Relaxed crystal structures

Li2SeO3 (C2/m), relaxed in optB86b-vdW:
{"group": "C2/m", "cell": {"a": 5.15, "b": 9.248, "c": 6.946, "beta": 95.94}, "sites": [["Li", "8j", 0.2083, 0.157, 0.1362], ["Se", "4i", 0.2619, 0, 0.7061], ["O", "4i", 0.4053, 0, 0.2518], ["O", "8j", 0.1703, 0.1449, 0.843]]}

KLiO (Cmce), relaxed in optB86b-vdW:
{"group": "Cmce", "cell": {"a": 8.545, "b": 6.38, "c": 6.422}, "sites": [["K", "8d", 0.3214, 0, 0], ["Li", "8f", 0, 0.8748, 0.1267], ["O", "8f", 0, 0.1703, 0.1663]]}

RbLiO (Cmce), relaxed in optB86b-vdW:
{"group": "Cmce", "cell": {"a": 9.243, "b": 6.482, "c": 6.513}, "sites": [["Rb", "8d", 0.3225, 0, 0], ["Li", "8f", 0, 0.876, 0.1251], ["O", "8f", 0, 0.17, 0.1672]]}

CsRbLi2O2 (C2/m), relaxed in optB86b-vdW:
{"group": "C2/m", "cell": {"a": 6.536, "b": 10.018, "c": 6.522, "beta": 89.86}, "sites": [["Cs", "4g", 0, 0.3256, 0], ["Rb", "4h", 0, 0.1645, 0.5], ["Li", "4i", 0.8779, 0, 0.1237], ["Li", "4i", 0.6231, 0, 0.6223], ["O", "4i", 0.1682, 0, 0.1711], ["O", "4i", 0.3281, 0, 0.6669]]}

KLiO (P4/nmm), relaxed in optB86b-vdW:
{"group": "P4/nmm", "origin": 2, "cell": {"a": 3.559, "c": 6.15}, "sites": [["Li", "2a", 0.75, 0.25, 0], ["O", "2c", 0.25, 0.25, 0.1668], ["K", "2c", 0.25, 0.25, 0.6617]]}

Rb2Li4O3 (I4/mmm), relaxed in r2SCAN+rVV10:
{"group": "I4/mmm", "cell": {"a": 3.394, "c": 19.735}, "sites": [["O", "2a", 0, 0, 0], ["Li", "8g", 0, 0.5, 0.0566], ["O", "4e", 0, 0, 0.3891], ["Rb", "4e", 0, 0, 0.1782]]}
